Relaxed surfaces of PbHg2F6 (Immm)

Miller indices refer to the conventional cell with roughly a = 4.0 Å, b = 5.7 Å, c = 11.9 Å. A slab's termination, or an adsorbate's site, needn't be the most stable one. Unless it was free, the lattice is the bulk crystal's, which may come from another functional.

A (110) slab (24 F, 8 Hg and 4 Pb atoms), relaxed in r2SCAN:
36
Lattice="6.8911 0 0 -3.3672 6.0125 0 0 0 25.9711" pbc="T T F"
F 2.267 3.868 7.331
F 5.635 2.172 7.377
F -0.858 5.978 7.377
Pb 3.501 5.974 7.999
Hg 3.476 2.004 8.119
Hg 0.05 4.012 8.119
F 1.171 1.998 8.855
F 4.598 4.058 8.968
F 1.294 5.995 8.968
F 0.019 0.032 10.411
F 3.543 1.993 10.535
F 0.008 4.066 10.535
Hg 4.597 0.037 11.346
Pb 1.175 2.005 11.344
Hg -2.214 4.029 11.346
F 2.427 4.141 12.065
F 5.729 2.006 12.203
F -1.049 5.979 12.203
F 4.584 0.053 13.768
F -2.194 4.026 13.768
F 1.108 1.891 13.906
Hg 5.749 2.003 14.625
Pb 2.361 4.027 14.627
Hg -1.061 5.995 14.625
F 3.528 1.967 15.436
F -0.008 4.039 15.436
F 3.517 6 15.56
F 2.241 0.037 17.003
F -1.063 1.974 17.003
F 2.364 4.034 17.116
Hg 3.485 2.02 17.853
Hg 0.06 4.028 17.853
Pb 0.034 0.058 17.973
F 4.394 0.054 18.594
F 1.268 2.164 18.64
F -2.1 3.86 18.594

A (015) slab (30 F, 10 Hg and 5 Pb atoms), relaxed in r2SCAN:
45
Lattice="4.0302 0 0 2.0151 15.4072 0 0 0 25.8311" pbc="T T F"
F 1.558 7.59 7.129
Hg 4.042 8.752 7.738
F 2.493 10.026 8.048
F 3.982 3.849 8.072
Pb 1.939 5.34 8.604
F 1.999 0.754 8.691
F 3.949 6.656 9.186
Hg 3.999 2.052 9.271
F 2.062 13.139 9.444
F 1.974 3.395 9.923
Hg 4.055 14.241 9.87
F 4.159 9.337 10.163
F 4.01 0.234 10.472
Pb 2.113 10.828 10.558
F 1.969 5.978 10.893
F 4.095 12.177 11.17
Hg 4.09 7.396 11.499
F 4.003 2.882 11.739
F 2.125 8.637 11.955
F 4.008 14.696 12.243
Hg 2.006 4.039 12.255
F 4.05 5.457 12.814
Pb 4.013 0.655 12.892
F 2.035 11.26 12.97
F 1.993 2.022 13.541
Hg 4.021 12.679 13.529
F 4.14 8.08 13.829
F 1.988 13.836 14.045
Hg 2.075 9.322 14.285
F 2.08 4.541 14.613
F 3.984 10.74 14.891
Pb 4.128 5.89 15.225
F 4.01 1.077 15.312
F 2.144 7.38 15.62
Hg 2.04 2.477 15.913
F 3.99 13.323 15.86
F 4.077 3.578 16.339
Hg 1.984 14.666 16.512
F 1.934 10.061 16.598
F 1.999 0.556 17.093
Pb 3.954 11.377 17.179
F 4.508 6.691 17.735
F 1.967 12.868 17.712
Hg 2.027 7.965 18.045
F 3.573 9.128 18.654

A (121) slab (30 F, 10 Hg and 5 Pb atoms), relaxed in r2SCAN:
45
Lattice="6.8911 0 0 -2.1887 8.6707 0 0 0 26.6614" pbc="T T F"
F -0.486 4.43 7.26
Hg 4.58 4.664 8.046
F 3.564 2.382 8.113
F 2.664 5.062 8.62
Pb 1.1 2.911 8.733
F 0 0.781 8.83
Hg 4.581 1.178 9.604
F 1.089 7.855 9.584
F 5.799 3.276 9.743
F 4.829 6.031 10.187
F 2.178 1.6 10.39
Hg -1.045 8.098 10.36
F 1.173 4.022 10.919
Pb 2.331 6.199 10.941
F 3.481 8.438 11.004
Hg 5.759 4.381 11.82
F 4.5 2.253 11.86
F 0.042 6.448 11.901
F 3.525 4.723 12.543
F 1.184 0.301 12.567
Hg 2.298 2.539 12.574
Pb 5.724 0.651 13.331
F 0.073 2.882 13.276
F 2.296 7.091 13.386
F 3.373 1.001 14.094
F -1.157 5.25 14.118
Hg 0.071 7.434 14.087
F 2.327 3.525 14.76
Hg 3.501 5.592 14.841
F 4.76 7.721 14.801
F 5.778 1.535 15.657
Pb 0.038 3.774 15.72
F 1.196 5.951 15.743
Hg 3.414 1.875 16.301
F 0.191 8.373 16.271
F 4.431 3.942 16.474
F 3.461 6.697 16.919
Hg -0.024 0.125 17.058
F 1.279 2.118 17.078
F 4.557 0.522 17.831
Pb 1.268 7.062 17.928
F -0.296 4.911 18.042
F -1.195 7.591 18.548
Hg 4.679 5.309 18.615
F 2.855 5.543 19.402

A (100) slab (72 F, 24 Hg and 12 Pb atoms), relaxed in r2SCAN:
108
Lattice="11.3712 0 0 5.6856 11.8905 0 0 0 24.4954" pbc="T T F"
F 1.15 2.314 6.99
F 6.835 2.314 6.99
F 10.209 9.621 7.024
F 15.895 9.621 7.024
F 4.367 5.59 7.089
F 10.053 5.59 7.089
F 7.004 6.353 7.076
F 12.689 6.353 7.076
Pb 5.673 0.036 7.175
Pb 11.358 0.036 7.175
Hg 5.594 3.948 7.237
Hg 11.279 3.948 7.237
Hg 5.768 7.986 7.249
Hg 11.454 7.986 7.249
F 4.143 1.915 7.395
F 9.829 1.915 7.395
F 7.219 10.027 7.443
F 12.905 10.027 7.443
F 1.36 0.313 9.026
F 7.045 0.313 9.026
F 9.978 11.672 9.024
F 15.663 11.672 9.024
Pb 8.516 5.955 9.118
Pb 14.202 5.955 9.118
Hg 2.814 2.083 9.192
Hg 8.499 2.083 9.192
F 7.036 3.963 9.226
F 12.722 3.963 9.226
F 4.313 7.931 9.225
F 9.998 7.931 9.225
Hg 8.56 9.835 9.196
Hg 14.245 9.835 9.196
F 4.238 3.935 9.364
F 9.923 3.935 9.364
F 7.11 7.971 9.377
F 12.795 7.971 9.377
Pb 5.679 0.016 11.227
Pb 11.365 0.016 11.227
F 4.223 1.989 11.228
F 9.909 1.989 11.228
F 1.479 2.063 11.214
F 7.165 2.063 11.214
Hg 5.668 3.961 11.242
Hg 11.354 3.961 11.242
F 7.063 5.893 11.217
F 12.749 5.893 11.217
F 4.289 6.007 11.212
F 9.975 6.007 11.212
Hg 5.68 7.951 11.239
Hg 11.365 7.951 11.239
F 7.128 9.919 11.24
F 9.869 9.872 11.162
F 12.814 9.919 11.24
F 15.554 9.872 11.162
F 1.45 0.06 13.225
F 7.136 0.06 13.225
Hg 2.837 2.005 13.195
Hg 8.522 2.005 13.195
F 4.271 3.97 13.192
F 9.957 3.97 13.192
Pb 8.518 5.961 13.206
Pb 14.203 5.961 13.206
F 7.057 7.935 13.203
F 12.742 7.935 13.203
F 4.315 8.009 13.226
F 10 8.009 13.226
Hg 8.512 9.906 13.191
Hg 14.197 9.906 13.191
F 9.91 11.837 13.214
F 15.595 11.837 13.214
F 7.012 3.931 13.27
F 12.698 3.931 13.27
F 4.262 2.023 15.057
F 9.948 2.023 15.057
F 7.077 9.877 15.069
F 12.763 9.877 15.069
F 1.467 1.99 15.208
F 7.153 1.99 15.208
Hg 5.711 3.888 15.236
Hg 11.397 3.888 15.236
Hg 5.653 8.026 15.242
Hg 11.338 8.026 15.242
F 9.876 9.913 15.207
F 15.562 9.913 15.207
Pb 5.673 0.009 15.315
Pb 11.358 0.009 15.315
F 7.136 5.721 15.412
F 12.822 5.721 15.412
F 4.205 6.248 15.405
F 9.891 6.248 15.405
F 4.374 4.076 16.991
F 10.06 4.076 16.991
F 6.983 7.857 17.038
F 12.669 7.857 17.038
Hg 2.922 2.035 17.186
Hg 8.607 2.035 17.186
Hg 8.432 9.889 17.193
Hg 14.118 9.889 17.193
Pb 8.516 5.975 17.257
Pb 14.202 5.975 17.257
F 7.204 11.529 17.348
F 12.89 11.529 17.348
F 4.155 0.4 17.354
F 9.84 0.4 17.354
F 7.366 3.671 17.418
F 13.051 3.671 17.418
F 3.992 8.254 17.434
F 9.677 8.254 17.434
